Relaxed structures: Fm-3m AgBr(100) on I4/mmm Ba2ZrO4(001)

5 cells of AgBr(100) on 5 of Ba2ZrO4(001), with [03-1] along [2-10]; the film is strained by +3.0% and +3.0% in the plane and −2.5% along its normal. The learned potential PET-MAD placed the film on the substrate, for up to three pairs of terminations. DFT then relaxed up to 6 Å on each side of the interface, with the rest of the substrate held and the rest of the film rigid, and the same atoms of each slab alone.

The interface (40 Ag, 30 Ba, 40 Br, 60 O and 15 Zr atoms), relaxed in r2SCAN+rVV10:
185
Lattice="4.1816 8.3632 0 -8.3632 4.1816 0 0 0 53.76" pbc="T T F"
O -4.193 4.186 6.674
O -0.012 4.186 6.674
O -4.193 8.367 6.674
O -0.012 8.367 6.674
O 4.17 8.367 6.674
Ba -2.087 2.093 6.792
Ba -6.269 6.275 6.792
Ba -2.087 6.275 6.792
Ba 2.094 6.275 6.792
Ba -2.087 10.457 6.792
Zr -0.003 0.002 8.738
O -4.188 2.093 8.744
O -0.007 2.093 8.744
O -6.277 4.179 8.742
Zr -4.185 4.184 8.738
O -2.095 4.179 8.742
Zr -0.003 4.184 8.738
O 2.086 4.179 8.742
O -4.188 6.275 8.744
O -0.007 6.275 8.744
Zr -4.185 8.366 8.738
O -2.095 8.36 8.742
Zr -0.003 8.366 8.738
O 2.086 8.36 8.742
O -4.188 10.457 8.744
Ba -2.094 2.091 10.747
Ba -6.276 6.273 10.747
Ba -2.094 6.273 10.747
Ba 2.088 6.273 10.747
Ba -2.094 10.454 10.747
O -0.005 0.008 10.888
O -4.187 4.19 10.888
O -0.005 4.19 10.888
O -4.187 8.371 10.888
O -0.005 8.371 10.888
O -2.091 2.091 13.351
O -6.272 6.272 13.351
O -2.091 6.272 13.351
O 2.091 6.272 13.351
O -2.091 10.454 13.351
Ba 0 0 13.488
Ba -4.182 4.182 13.488
Ba 0 4.182 13.488
Ba -4.182 8.363 13.488
Ba 0 8.363 13.488
O -4.182 2.091 15.47
Zr -2.091 2.091 15.47
O 0 2.091 15.47
O -6.272 4.182 15.47
O -2.091 4.182 15.47
O 2.091 4.182 15.47
Zr -6.272 6.272 15.47
O -4.182 6.272 15.47
Zr -2.091 6.272 15.47
O 0 6.272 15.47
Zr 2.091 6.272 15.47
O -2.091 8.363 15.47
O 2.091 8.363 15.47
O -4.182 10.454 15.47
Zr -2.091 10.454 15.47
Ba 0 0 17.452
Ba -4.182 4.182 17.452
Ba 0 4.182 17.452
Ba -4.182 8.363 17.452
Ba 0 8.363 17.452
O -2.091 2.091 17.589
O -6.272 6.272 17.589
O -2.091 6.272 17.589
O 2.091 6.272 17.589
O -2.091 10.454 17.589
O -8.262 4.187 20.013
O -0.068 8.309 20.015
O 0.009 4.215 20.09
O -4.176 4.254 20.109
O -4.178 8.31 20.115
Ba -2.074 2.101 20.199
Ba -6.259 6.257 20.21
Ba -2.089 6.284 20.215
Ba 2.085 6.253 20.197
Ba -2.096 10.45 20.204
O 2.101 8.349 22.005
O -4.184 2.091 22.114
O 0.015 2.101 22.125
Zr -8.355 4.18 22.154
O -6.257 4.191 22.247
Zr -4.167 4.176 22.212
O -2.085 4.187 22.237
Zr 0.004 4.179 22.195
O -0.001 6.259 22.23
O -2.087 8.335 22.242
Zr -4.19 8.362 22.226
Zr 0.01 8.357 22.151
O -4.164 10.45 22.168
O -6.268 8.354 22.256
O -4.176 6.268 22.357
O -0.146 0.094 24.175
Ba -2.104 2.001 24.184
Ba -6.338 6.195 24.219
Ba 2.111 6.412 24.193
O 0.178 8.388 24.172
Ba -2.051 10.396 24.198
O -4.191 4.04 24.329
O -0.003 4.107 24.311
Ba -2.067 6.337 24.253
O -4.105 8.477 24.326
Ag -4.427 3.881 26.526
Ag -0.022 4.033 26.479
Ag -4.226 8.846 26.524
Br -1.548 8.311 27.095
Br -3.032 11.625 27.211
Br 1.745 5.729 27.441
Br -5.033 6.35 27.422
Br -2.06 2.665 27.475
Ag 0.497 1.507 27.961
Ag 0.581 8.067 28.457
Ag -3.336 11.937 30.083
Ag -1.845 3.244 30.247
Br -4.724 3.38 30.17
Ag 1.371 5.635 30.233
Br -1.462 6.053 30.183
Ag -4.374 6.314 30.159
Ag -1.403 9.053 30.166
Br -4.116 9.183 30.213
Br 1.014 2.778 30.256
Br 2.327 8.549 30.263
Ag 1.099 2.586 32.986
Br -1.828 3.004 32.986
Ag -4.755 3.422 32.986
Br -7.682 3.84 32.986
Br 1.518 5.513 32.986
Ag -1.409 5.931 32.986
Br -4.337 6.349 32.986
Ag 1.936 8.44 32.986
Br -0.991 8.858 32.986
Ag -3.918 9.276 32.986
Br 1.099 2.586 35.783
Ag -1.828 3.004 35.783
Br -4.755 3.422 35.783
Ag -7.682 3.84 35.783
Ag 1.518 5.513 35.783
Br -1.409 5.931 35.783
Ag -4.337 6.349 35.783
Br 1.936 8.44 35.783
Ag -0.991 8.858 35.783
Br -3.918 9.276 35.783
Ag 1.099 2.586 38.58
Br -1.828 3.004 38.58
Ag -4.755 3.422 38.58
Br -7.682 3.84 38.58
Br 1.518 5.513 38.58
Ag -1.409 5.931 38.58
Br -4.337 6.349 38.58
Ag 1.936 8.44 38.58
Br -0.991 8.858 38.58
Ag -3.918 9.276 38.58
Br 1.099 2.586 41.378
Ag -1.828 3.004 41.378
Br -4.755 3.422 41.378
Ag -7.682 3.84 41.378
Ag 1.518 5.513 41.378
Br -1.409 5.931 41.378
Ag -4.337 6.349 41.378
Br 1.936 8.44 41.378
Ag -0.991 8.858 41.378
Br -3.918 9.276 41.378
Br -1.815 3.012 44.123
Br -7.669 3.848 44.123
Br 1.531 5.521 44.123
Br -4.324 6.357 44.123
Br -0.978 8.866 44.123
Ag 1.118 2.598 44.287
Ag -4.737 3.434 44.287
Ag -1.391 5.943 44.287
Ag 1.954 8.452 44.287
Ag -3.9 9.288 44.287
Ag -1.818 3.007 46.858
Ag -7.673 3.844 46.858
Ag 1.527 5.516 46.858
Ag -4.327 6.353 46.858
Ag -0.982 8.862 46.858
Br 1.106 2.59 47.092
Br -4.748 3.427 47.092
Br -1.403 5.936 47.092
Br 1.943 8.445 47.092
Br -3.912 9.281 47.092

The strained slab of Fm-3m AgBr(100) alone (40 Ag and 40 Br atoms), relaxed in r2SCAN+rVV10:
80
Lattice="4.1816 8.3632 0 -8.3632 4.1816 0 0 0 33.6" pbc="T T F"
Br -1.981 2.481 6.94
Br 1.743 5.354 6.887
Br -4.801 5.966 6.91
Br -1.124 8.823 7
Br -3.727 11.766 6.966
Ag 0.826 1.888 7.215
Ag -5.08 3.179 7.153
Ag 1.603 8.064 7.172
Ag -3.903 8.556 7.257
Ag -0.434 4.376 7.979
Ag -4.322 6.325 9.684
Ag -3.458 12.125 9.729
Ag 1.63 5.449 9.809
Ag -0.936 8.827 9.798
Br 1.111 2.537 9.93
Ag -1.942 2.804 9.859
Br -4.723 3.394 9.918
Br -1.492 5.959 9.851
Br 1.977 8.309 9.927
Br -3.885 9.216 9.932
Ag 1.147 2.527 12.656
Br -1.781 2.945 12.656
Ag -4.708 3.363 12.656
Br 1.565 5.454 12.656
Ag -1.362 5.872 12.656
Br -4.289 6.29 12.656
Ag 1.983 8.381 12.656
Br -0.944 8.799 12.656
Ag -3.871 9.217 12.656
Br -3.453 12.145 12.656
Br 1.147 2.527 15.454
Ag -1.781 2.945 15.454
Br -4.708 3.363 15.454
Ag 1.565 5.454 15.454
Br -1.362 5.872 15.454
Ag -4.289 6.29 15.454
Br 1.983 8.381 15.454
Ag -0.944 8.799 15.454
Br -3.871 9.217 15.454
Ag -3.453 12.145 15.454
Ag 1.147 2.527 18.251
Br -1.781 2.945 18.251
Ag -4.708 3.363 18.251
Br 1.565 5.454 18.251
Ag -1.362 5.872 18.251
Br -4.289 6.29 18.251
Ag 1.983 8.381 18.251
Br -0.944 8.799 18.251
Ag -3.871 9.217 18.251
Br -3.453 12.145 18.251
Br 1.147 2.527 21.048
Ag -1.781 2.945 21.048
Br -4.708 3.363 21.048
Ag 1.565 5.454 21.048
Br -1.362 5.872 21.048
Ag -4.289 6.29 21.048
Br 1.983 8.381 21.048
Ag -0.944 8.799 21.048
Br -3.871 9.217 21.048
Ag -3.453 12.145 21.048
Br -1.767 2.953 23.794
Br 1.578 5.462 23.794
Br -4.276 6.298 23.794
Br -0.931 8.807 23.794
Br -3.44 12.153 23.794
Ag 1.165 2.539 23.958
Ag -4.689 3.375 23.958
Ag -1.344 5.884 23.958
Ag 2.001 8.393 23.958
Ag -3.853 9.229 23.958
Ag -1.771 2.949 26.529
Ag 1.574 5.457 26.529
Ag -4.28 6.294 26.529
Ag -0.935 8.803 26.529
Ag -3.444 12.148 26.529
Br 1.154 2.531 26.763
Br -4.701 3.368 26.763
Br -1.355 5.877 26.763
Br 1.99 8.386 26.763
Br -3.864 9.222 26.763
